Relaxed structures from a DFT study of TiI4 adsorbed on hydroxylated monoclinic ZrO2(-111), with 4.5 bridging OH per nm²

They can include metastable forms and reference structures, such as a clean host or a free molecule. Learned potentials proposed many of the starting structures, and made any amorphous part.

A slab (H12I4O78TiZr36), relaxed in r2SCAN+rVV10 with the first 45 atoms held:
131
Lattice="11.9703 0 0 -4.9808 11.1149 0 0 0 31" pbc="T T F"
H 0.136 2.003 5.001
H 6.455 5.707 5.001
H 0.808 9.414 5
H 7.439 2.711 5.131
H 1.79 6.416 5.131
H -3.862 10.115 5.135
O -0.314 2.757 5.399
O 6.005 6.461 5.4
O 0.357 10.167 5.4
O 7.946 3.331 5.665
O 2.297 7.037 5.664
O -3.355 10.739 5.665
O 10.665 0.424 6.316
O 5.014 4.129 6.315
O -0.636 7.834 6.316
O 4.149 0.677 6.63
O 8.146 0.699 6.563
Zr 9.684 2.355 6.648
O -1.501 4.382 6.631
O 2.496 4.404 6.561
Zr 4.033 6.059 6.648
O -3.155 8.109 6.562
O 4.819 8.087 6.63
Zr -1.617 9.764 6.647
Zr 3.741 2.632 7.046
Zr -1.91 6.337 7.046
Zr 4.411 10.042 7.046
Zr 6.226 0.108 7.101
Zr 0.575 3.813 7.1
Zr 6.894 7.518 7.101
O 1.75 2.014 7.175
O 8.07 5.719 7.178
O 2.42 9.424 7.178
Zr 0.501 0.4 7.405
Zr 6.821 4.106 7.405
Zr 1.17 7.811 7.405
O 5.89 2.14 7.743
O 0.24 5.845 7.743
O 6.559 9.55 7.743
O -0.659 2.231 8.026
O 5.661 5.936 8.027
O 0.011 9.641 8.027
O 8.57 3.07 8.241
O 2.919 6.775 8.241
O -2.731 10.48 8.24
O 3.8 3.026 8.974
O -1.857 6.702 8.986
O 4.476 10.428 8.992
O 6.689 0.196 9.315
O 1.018 3.904 9.31
O 7.356 7.59 9.329
O 0.236 0.317 9.544
O 6.573 4.016 9.548
O 0.914 7.73 9.543
Zr 5.554 2.031 9.838
Zr -0.088 5.742 9.84
Zr 6.221 9.444 9.872
O 4.244 0.466 10
O 4.917 7.875 10.007
O -1.405 4.167 10.068
Zr -0.274 2.336 10.171
Zr 6.045 6.033 10.183
Zr 0.39 9.753 10.163
Zr -2.684 10.971 10.247
Zr 8.627 3.541 10.281
Zr 2.974 7.271 10.255
O 9.748 1.731 10.44
O 4.096 5.439 10.417
O -1.564 9.136 10.4
Zr 8.446 0.145 10.585
Zr 2.771 3.874 10.563
Zr -2.878 7.571 10.578
O 1.776 1.888 10.856
O 8.128 5.537 10.925
O 2.457 9.296 10.887
O 7.305 1.985 11.104
O 1.654 5.708 11.096
O -3.996 9.412 11.099
O 4.501 2.883 11.404
O -1.105 6.608 11.426
O 5.215 10.302 11.483
O -0.233 2.789 12.22
O 6.111 6.562 12.181
O 0.444 10.228 12.172
O 3.345 7.368 12.383
O -2.336 11.075 12.372
O 9.014 3.562 12.606
O 8.168 0.103 12.69
O 2.445 3.767 12.665
O -3.223 7.465 12.665
Zr 1.544 1.764 13.011
Zr 2.167 9.204 13.029
O 6.546 3.883 13.068
Zr 7.835 5.493 13.058
O 0.222 0.191 13.242
O 0.949 7.593 13.25
Zr 7.613 2.051 13.283
Zr 4.55 3.277 13.347
Zr 2.166 5.817 13.308
Zr -3.566 9.502 13.299
Zr -1.068 7.027 13.351
Zr 5.256 10.648 13.489
O 5.744 1.459 13.616
O 6.452 8.901 13.716
O -1.487 8.95 13.713
Zr -1.153 3.741 13.809
O 4.193 5.237 13.761
O 0.195 5.252 13.776
Zr 4.976 7.269 13.772
Zr -0.706 10.962 13.77
O 3.32 1.764 14.107
O -2.311 5.523 14.108
O 3.968 9.172 14.107
O 9.408 1.442 14.494
O 0.533 2.639 14.655
O 6.707 6.338 14.711
O 1.013 9.998 14.679
O 3.034 6.851 15.017
O -2.622 10.541 14.98
H 1.906 0.111 15.487
H 6.675 5.743 15.475
H 2.617 7.592 15.472
H 1.472 10.326 15.479
H 0.495 2.302 15.555
O 10.248 3.37 15.855
I 6.972 3.22 16.228
Ti 9.379 1.671 16.394
H -1.662 4.033 16.554
I 6.39 10.946 16.581
I 2.738 10.862 17.41
I 9.93 2.63 18.873

A slab (H12I4O78TiZr36), relaxed in r2SCAN+rVV10 with the first 45 atoms held:
131
Lattice="11.9703 0 0 -4.9808 11.1149 0 0 0 31" pbc="T T F"
H 0.136 2.003 5.001
H 6.455 5.707 5.001
H 0.808 9.414 5
H 7.439 2.711 5.131
H 1.79 6.416 5.131
H -3.862 10.115 5.135
O -0.314 2.757 5.399
O 6.005 6.461 5.4
O 0.357 10.167 5.4
O 7.946 3.331 5.665
O 2.297 7.037 5.664
O -3.355 10.739 5.665
O 10.665 0.424 6.316
O 5.014 4.129 6.315
O -0.636 7.834 6.316
O 4.149 0.677 6.63
O 8.146 0.699 6.563
Zr 9.684 2.355 6.648
O -1.501 4.382 6.631
O 2.496 4.404 6.561
Zr 4.033 6.059 6.648
O -3.155 8.109 6.562
O 4.819 8.087 6.63
Zr -1.617 9.764 6.647
Zr 3.741 2.632 7.046
Zr -1.91 6.337 7.046
Zr 4.411 10.042 7.046
Zr 6.226 0.108 7.101
Zr 0.575 3.813 7.1
Zr 6.894 7.518 7.101
O 1.75 2.014 7.175
O 8.07 5.719 7.178
O 2.42 9.424 7.178
Zr 0.501 0.4 7.405
Zr 6.821 4.106 7.405
Zr 1.17 7.811 7.405
O 5.89 2.14 7.743
O 0.24 5.845 7.743
O 6.559 9.55 7.743
O -0.659 2.231 8.026
O 5.661 5.936 8.027
O 0.011 9.641 8.027
O 8.57 3.07 8.241
O 2.919 6.775 8.241
O -2.731 10.48 8.24
O 3.799 3.006 8.988
O -1.846 6.723 8.989
O 4.463 10.425 8.981
O 6.674 0.2 9.313
O 1.033 3.89 9.321
O 7.356 7.599 9.315
O 6.571 4.031 9.547
O 0.906 7.727 9.541
O 0.246 0.308 9.553
Zr 5.56 2.034 9.843
Zr 6.227 9.442 9.849
Zr -0.097 5.737 9.862
O -1.409 4.17 10.006
O 4.915 7.877 10.024
O 4.243 0.468 10.055
Zr -0.279 2.331 10.165
Zr 6.04 6.053 10.167
Zr 2.962 7.266 10.245
Zr 0.393 9.751 10.163
Zr 8.622 3.559 10.254
Zr -2.684 10.95 10.3
O 9.734 1.736 10.404
O 4.089 5.438 10.405
O -1.548 9.139 10.427
Zr 8.424 0.166 10.577
Zr 2.775 3.868 10.576
Zr -2.847 7.566 10.584
O 1.795 1.855 10.896
O 8.109 5.597 10.907
O 2.434 9.292 10.87
O 7.293 2.002 11.112
O 1.658 5.703 11.092
O -4.007 9.374 11.112
O 4.564 2.925 11.435
O 5.179 10.309 11.421
O -1.099 6.581 11.466
O -0.231 2.832 12.166
O 6.106 6.502 12.201
O 0.42 10.225 12.217
O 8.95 3.659 12.388
O 3.31 7.358 12.38
O -2.328 10.997 12.493
O 8.08 0.05 12.676
O 2.434 3.758 12.665
O -3.058 7.533 12.702
Zr 1.492 1.772 13.025
Zr 7.823 5.482 13.017
Zr 2.19 9.183 13.024
O 0.235 0.146 13.155
O 0.88 7.592 13.207
Zr 7.785 2.094 13.327
Zr 2.08 5.78 13.296
Zr 4.57 3.284 13.371
O 6.6 3.916 13.39
Zr -3.687 9.431 13.351
Zr 5.216 10.668 13.378
Zr -1.045 6.908 13.472
O 6.371 8.823 13.588
O 9.833 1.522 13.725
O 0.118 5.188 13.675
O 5.831 1.549 13.784
Zr -1.358 3.532 13.768
O 4.164 5.228 13.775
Zr 4.9 7.265 13.757
Zr -0.559 11.089 13.791
O 3.304 1.766 14.074
O -2.363 5.434 14.093
O 3.953 9.17 14.127
O -1.736 9.387 14.451
O 0.389 2.651 14.685
O 1.145 10.02 14.653
O 6.613 6.329 14.822
O 8.731 3.1 15.041
O 2.949 6.828 14.988
O -3.573 8.107 15.262
H 0.356 2.041 15.444
H 6.345 5.607 15.401
H 7.634 7.494 15.412
H 8.341 3.852 15.498
H 2.459 7.505 15.471
H 1.222 9.893 15.603
Ti -2.373 9.055 16.3
I -4.665 10.861 16.404
I -0.3 7.209 16.479
I 4.14 0.161 17.005
I -3.105 8.189 18.691

A slab (H12I4O78TiZr36), relaxed in r2SCAN+rVV10 with the first 45 atoms held:
131
Lattice="11.9703 0 0 -4.9808 11.1149 0 0 0 31" pbc="T T F"
H 0.136 2.003 5.001
H 6.455 5.707 5.001
H 0.808 9.414 5
H 7.439 2.711 5.131
H 1.79 6.416 5.131
H -3.862 10.115 5.135
O -0.314 2.757 5.399
O 6.005 6.461 5.4
O 0.357 10.167 5.4
O 7.946 3.331 5.665
O 2.297 7.037 5.664
O -3.355 10.739 5.665
O 10.665 0.424 6.316
O 5.014 4.129 6.315
O -0.636 7.834 6.316
O 4.149 0.677 6.63
O 8.146 0.699 6.563
Zr 9.684 2.355 6.648
O -1.501 4.382 6.631
O 2.496 4.404 6.561
Zr 4.033 6.059 6.648
O -3.155 8.109 6.562
O 4.819 8.087 6.63
Zr -1.617 9.764 6.647
Zr 3.741 2.632 7.046
Zr -1.91 6.337 7.046
Zr 4.411 10.042 7.046
Zr 6.226 0.108 7.101
Zr 0.575 3.813 7.1
Zr 6.894 7.518 7.101
O 1.75 2.014 7.175
O 8.07 5.719 7.178
O 2.42 9.424 7.178
Zr 0.501 0.4 7.405
Zr 6.821 4.106 7.405
Zr 1.17 7.811 7.405
O 5.89 2.14 7.743
O 0.24 5.845 7.743
O 6.559 9.55 7.743
O -0.659 2.231 8.026
O 5.661 5.936 8.027
O 0.011 9.641 8.027
O 8.57 3.07 8.241
O 2.919 6.775 8.241
O -2.731 10.48 8.24
O 3.795 3.021 8.991
O -1.845 6.718 8.989
O 4.482 10.477 8.976
O 6.678 0.22 9.314
O 1.049 3.888 9.319
O 7.35 7.598 9.302
O 0.246 0.317 9.547
O 6.573 4.031 9.539
O 0.906 7.725 9.553
Zr 5.55 2.055 9.855
Zr -0.082 5.728 9.853
Zr 6.208 9.442 9.853
O 4.24 0.465 10.004
O -1.402 4.168 9.982
O 4.896 7.887 9.956
Zr -0.246 2.324 10.15
Zr 6.031 6.049 10.163
Zr 2.961 7.272 10.244
Zr 0.375 9.773 10.171
Zr 8.63 3.579 10.255
Zr -2.681 10.964 10.273
O 4.092 5.446 10.414
O -1.552 9.121 10.437
O 9.773 1.752 10.488
Zr 8.429 0.18 10.558
Zr 2.793 3.84 10.626
Zr -2.882 7.553 10.567
O 2.422 9.343 10.85
O 1.825 1.853 10.911
O 8.105 5.584 10.89
O 7.322 2.016 11.11
O 1.661 5.681 11.113
O -4.021 9.373 11.086
O 4.568 2.908 11.445
O 5.135 10.261 11.447
O -1.127 6.554 11.464
O -0.091 2.996 12.113
O 6.168 6.702 12.143
O 0.427 10.32 12.235
O 3.313 7.425 12.332
O 9.032 3.715 12.44
O -2.32 10.96 12.385
O 8.127 0.15 12.703
O -3.177 7.487 12.687
O 2.464 3.732 12.757
O 0.157 0.255 12.928
Zr 7.849 5.535 13.049
Zr 2.204 9.212 12.98
Zr 1.643 1.693 13.099
O 6.594 3.903 13.059
O 0.903 7.615 13.166
Zr 7.874 2.151 13.279
Zr 2.124 5.835 13.277
Zr -3.641 9.508 13.254
Zr 4.626 3.405 13.423
Zr -1.073 7.003 13.404
Zr 5.233 10.785 13.387
O 4.202 5.358 13.506
Zr -1.131 3.649 13.62
Zr 4.976 7.342 13.702
O 0.209 5.274 13.843
O 3.593 1.666 13.859
O 9.842 1.744 13.893
O 6.464 9.039 13.856
Zr -0.72 10.802 13.893
O -1.601 8.938 14.029
O 3.994 9.197 13.999
O -2.303 5.454 14.123
O 6.127 1.713 14.427
O 1.109 9.9 14.641
O 0.459 2.588 14.693
O 6.663 6.324 14.684
O -3.029 11.002 14.747
O 3.059 6.866 14.955
O 7.907 3.156 15.315
H 0.269 1.994 15.424
H 6.482 5.724 15.424
H 2.642 7.561 15.478
H 1.545 10.139 15.474
H -2.999 10.992 15.709
H 8.598 3.42 15.935
Ti 6.542 2.05 16.22
I 4.511 3.953 16.413
I 8.502 0.08 16.617
I 4.535 0.204 17.074
I 7.388 3.118 18.58

A slab (H12I4O78TiZr36), relaxed in r2SCAN+rVV10 with the first 45 atoms held:
131
Lattice="11.9703 0 0 -4.9808 11.1149 0 0 0 31" pbc="T T F"
H 0.136 2.003 5.001
H 6.455 5.707 5.001
H 0.808 9.414 5
H 7.439 2.711 5.131
H 1.79 6.416 5.131
H -3.862 10.115 5.135
O -0.314 2.757 5.399
O 6.005 6.461 5.4
O 0.357 10.167 5.4
O 7.946 3.331 5.665
O 2.297 7.037 5.664
O -3.355 10.739 5.665
O 10.665 0.424 6.316
O 5.014 4.129 6.315
O -0.636 7.834 6.316
O 4.149 0.677 6.63
O 8.146 0.699 6.563
Zr 9.684 2.355 6.648
O -1.501 4.382 6.631
O 2.496 4.404 6.561
Zr 4.033 6.059 6.648
O -3.155 8.109 6.562
O 4.819 8.087 6.63
Zr -1.617 9.764 6.647
Zr 3.741 2.632 7.046
Zr -1.91 6.337 7.046
Zr 4.411 10.042 7.046
Zr 6.226 0.108 7.101
Zr 0.575 3.813 7.1
Zr 6.894 7.518 7.101
O 1.75 2.014 7.175
O 8.07 5.719 7.178
O 2.42 9.424 7.178
Zr 0.501 0.4 7.405
Zr 6.821 4.106 7.405
Zr 1.17 7.811 7.405
O 5.89 2.14 7.743
O 0.24 5.845 7.743
O 6.559 9.55 7.743
O -0.659 2.231 8.026
O 5.661 5.936 8.027
O 0.011 9.641 8.027
O 8.57 3.07 8.241
O 2.919 6.775 8.241
O -2.731 10.48 8.24
O 3.797 3.008 8.984
O -1.86 6.704 8.992
O 4.473 10.428 8.99
O 6.688 0.196 9.318
O 1.027 3.902 9.311
O 7.352 7.599 9.324
O 0.238 0.31 9.544
O 6.569 4.021 9.543
O 0.909 7.723 9.546
Zr 5.556 2.03 9.839
Zr -0.091 5.738 9.847
Zr 6.224 9.444 9.867
O 4.251 0.465 10.031
O -1.405 4.168 10.037
O 4.915 7.879 10.022
Zr -0.27 2.329 10.152
Zr 6.038 6.044 10.17
Zr 0.389 9.746 10.171
Zr 8.625 3.56 10.271
Zr 2.966 7.263 10.26
Zr -2.681 10.955 10.257
O 9.745 1.736 10.441
O 4.086 5.441 10.401
O -1.563 9.126 10.401
Zr 8.44 0.147 10.58
Zr 2.775 3.872 10.578
Zr -2.88 7.563 10.594
O 1.797 1.868 10.854
O 8.092 5.566 10.907
O 2.451 9.287 10.884
O 7.302 1.998 11.109
O 1.649 5.699 11.11
O -3.999 9.397 11.111
O 4.568 2.945 11.42
O -1.115 6.589 11.452
O 5.207 10.313 11.467
O -0.191 2.822 12.168
O 6.086 6.517 12.197
O 0.425 10.177 12.191
O 3.328 7.356 12.393
O -2.315 11.057 12.389
O 8.941 3.662 12.476
O 8.106 0.054 12.685
O 2.451 3.742 12.67
O -3.221 7.446 12.699
Zr 1.557 1.75 13.008
Zr 2.17 9.18 13.032
Zr 7.817 5.495 13.059
O 0.231 0.179 13.211
Zr 7.705 2.037 13.269
Zr 2.137 5.789 13.33
O 0.932 7.575 13.299
Zr -3.579 9.488 13.336
Zr 4.575 3.245 13.373
Zr -1.07 6.973 13.393
Zr 5.236 10.727 13.444
O 6.607 3.855 13.47
O 5.747 1.428 13.611
Zr -1.226 3.589 13.731
O 0.186 5.199 13.802
O 4.18 5.216 13.791
Zr 4.961 7.281 13.782
O -1.482 8.916 13.791
O 6.46 8.904 13.781
Zr -0.696 10.94 13.78
O 9.717 1.656 13.919
O 3.315 1.763 14.131
O 3.969 9.191 14.094
O -2.35 5.445 14.153
O 0.449 2.529 14.657
O 6.665 6.317 14.773
O 1.054 10.003 14.751
O 3.034 6.859 15.027
O -2.695 10.549 15.006
H 6.426 5.581 15.348
H 1.566 10.586 15.329
H 1.825 0.143 15.472
H 0.847 2.839 15.482
H 2.589 7.601 15.451
O 10.287 3.677 15.992
H 9.78 4.506 16.021
I 7.494 1.961 16.384
I 5.733 10.875 16.742
Ti 10.274 2.325 17.266
I 0.815 2.774 18.055
I 9.28 2.844 19.58

A slab (H12I4O78TiZr36), relaxed in r2SCAN+rVV10 with the first 45 atoms held:
131
Lattice="11.9703 0 0 -4.9808 11.1149 0 0 0 31" pbc="T T F"
H 0.136 2.003 5.001
H 6.455 5.707 5.001
H 0.808 9.414 5
H 7.439 2.711 5.131
H 1.79 6.416 5.131
H -3.862 10.115 5.135
O -0.314 2.757 5.399
O 6.005 6.461 5.4
O 0.357 10.167 5.4
O 7.946 3.331 5.665
O 2.297 7.037 5.664
O -3.355 10.739 5.665
O 10.665 0.424 6.316
O 5.014 4.129 6.315
O -0.636 7.834 6.316
O 4.149 0.677 6.63
O 8.146 0.699 6.563
Zr 9.684 2.355 6.648
O -1.501 4.382 6.631
O 2.496 4.404 6.561
Zr 4.033 6.059 6.648
O -3.155 8.109 6.562
O 4.819 8.087 6.63
Zr -1.617 9.764 6.647
Zr 3.741 2.632 7.046
Zr -1.91 6.337 7.046
Zr 4.411 10.042 7.046
Zr 6.226 0.108 7.101
Zr 0.575 3.813 7.1
Zr 6.894 7.518 7.101
O 1.75 2.014 7.175
O 8.07 5.719 7.178
O 2.42 9.424 7.178
Zr 0.501 0.4 7.405
Zr 6.821 4.106 7.405
Zr 1.17 7.811 7.405
O 5.89 2.14 7.743
O 0.24 5.845 7.743
O 6.559 9.55 7.743
O -0.659 2.231 8.026
O 5.661 5.936 8.027
O 0.011 9.641 8.027
O 8.57 3.07 8.241
O 2.919 6.775 8.241
O -2.731 10.48 8.24
O 3.797 3.001 8.985
O -1.847 6.727 8.994
O 4.467 10.431 8.976
O 6.67 0.196 9.312
O 1.034 3.89 9.321
O 7.361 7.604 9.318
O 0.25 0.308 9.55
O 6.571 4.029 9.546
O 0.904 7.727 9.543
Zr 5.563 2.036 9.842
Zr 6.223 9.439 9.841
Zr -0.097 5.738 9.866
O -1.407 4.171 10.001
O 4.914 7.876 10.001
O 4.246 0.463 10.062
Zr -0.278 2.33 10.171
Zr 6.043 6.051 10.163
Zr 2.966 7.265 10.247
Zr 0.391 9.746 10.171
Zr 8.624 3.564 10.258
Zr -2.675 10.954 10.283
O 9.742 1.732 10.412
O 4.089 5.435 10.398
O -1.554 9.139 10.434
Zr 8.423 0.165 10.568
Zr 2.776 3.87 10.572
Zr -2.849 7.553 10.599
O 1.802 1.848 10.902
O 8.114 5.599 10.905
O 2.437 9.294 10.864
O 7.3 1.996 11.098
O 1.658 5.704 11.092
O -3.998 9.383 11.105
O 4.55 2.914 11.426
O 5.167 10.288 11.412
O -1.105 6.588 11.479
O -0.22 2.863 12.167
O 6.098 6.519 12.174
O 0.414 10.192 12.235
O 8.976 3.648 12.382
O 3.324 7.362 12.375
O -2.304 10.989 12.539
O 8.089 0.048 12.672
O 2.435 3.76 12.665
O -3.086 7.544 12.743
O 0.216 0.186 13.048
Zr 1.502 1.796 13.031
Zr 7.807 5.487 13.038
Zr 2.216 9.165 13.015
O 0.892 7.587 13.212
Zr 7.795 2.097 13.311
O 6.59 3.887 13.282
Zr 2.094 5.79 13.295
Zr -3.691 9.496 13.274
Zr 4.574 3.294 13.361
Zr 5.216 10.678 13.362
Zr -1.043 6.918 13.483
O 6.415 8.858 13.61
O 5.827 1.52 13.749
O 0.13 5.191 13.688
O 4.177 5.235 13.732
O 9.834 1.525 13.756
Zr -1.357 3.547 13.764
Zr 4.951 7.244 13.778
Zr -0.524 11.103 13.816
O 3.315 1.776 14.075
O -2.349 5.443 14.091
O 3.982 9.164 14.122
O -1.856 9.167 14.511
O 1.148 9.974 14.647
O 0.386 2.64 14.693
O 6.686 6.311 14.71
O 8.667 3.125 15.018
O 2.99 6.826 14.981
H 7.287 6.87 15.25
H 0.364 2.04 15.455
H 8.226 3.86 15.46
H 2.516 7.504 15.477
H 1.315 9.955 15.594
O 8.534 7.602 16.152
I -4.496 10.698 16.242
Ti -2.176 8.939 16.397
I -0.109 7.16 16.54
I 4.275 0.216 16.884
H 8.238 7.291 17.021
I -2.529 8.781 19.078
